Relaxed structures from a DFT study of these cases:
- a (100) superlattice of rutile TiO2 and SnO2; 3 and 1 cation planes in turn, stress-free
- rutile SnO2; stress-free

They can include metastable forms, forms that only their symmetry keeps from distorting, and reference structures, such as a clean host or a free molecule. Many lattices were held, and may come from another functional. Learned potentials proposed many of the starting structures, and made any amorphous part.

A crystal, started in the rutile structure (SnTi3O8), relaxed in PBEsol with the lattice free:
{"group": "P2", "cell": {"a": 4.641, "b": 3.012, "c": 9.296, "beta": 90.09}, "sites": [["O", "2e", 0.1869, 0.4933, 0.6608], ["O", "2e", 0.1965, 0.4924, 0.148], ["O", "2e", 0.2943, 0.9929, 0.3953], ["O", "2e", 0.3053, 0.9929, 0.9042], ["Sn", "1d", 0.5, 0.4934, 0.5], ["Ti", "1c", 0.5, 0.5326, 0], ["Ti", "2e", 0.0011, 0.0255, 0.2428]]}

A crystal, started in the rutile structure (SnTi3O8), relaxed in r2SCAN+rVV10 with the lattice free:
{"group": "P2", "cell": {"a": 4.627, "b": 3.013, "c": 9.266, "beta": 90.06}, "sites": [["O", "2e", 0.1878, 0.4978, 0.6604], ["O", "2e", 0.1958, 0.4976, 0.1484], ["O", "2e", 0.2945, 0.9975, 0.3958], ["O", "2e", 0.306, 0.9977, 0.9043], ["Sn", "1d", 0.5, 0.4977, 0.5], ["Ti", "1c", 0.5, 0.5177, 0], ["Ti", "2e", 0.0004, 0.0118, 0.2432]]}

A crystal, started in the rutile structure (SnTi3O8), relaxed in LDA with the lattice free:
{"group": "P2/m", "cell": {"a": 4.598, "b": 2.983, "c": 9.21, "beta": 90.04}, "sites": [["O", "2m", 0.2934, 0, 0.3949], ["O", "2m", 0.3065, 0, 0.9045], ["O", "2n", 0.1875, 0.5, 0.6611], ["O", "2n", 0.1954, 0.5, 0.1479], ["Sn", "1h", 0.5, 0.5, 0.5], ["Ti", "1e", 0.5, 0.5, 0], ["Ti", "2m", 0.0001, 0, 0.7576]]}
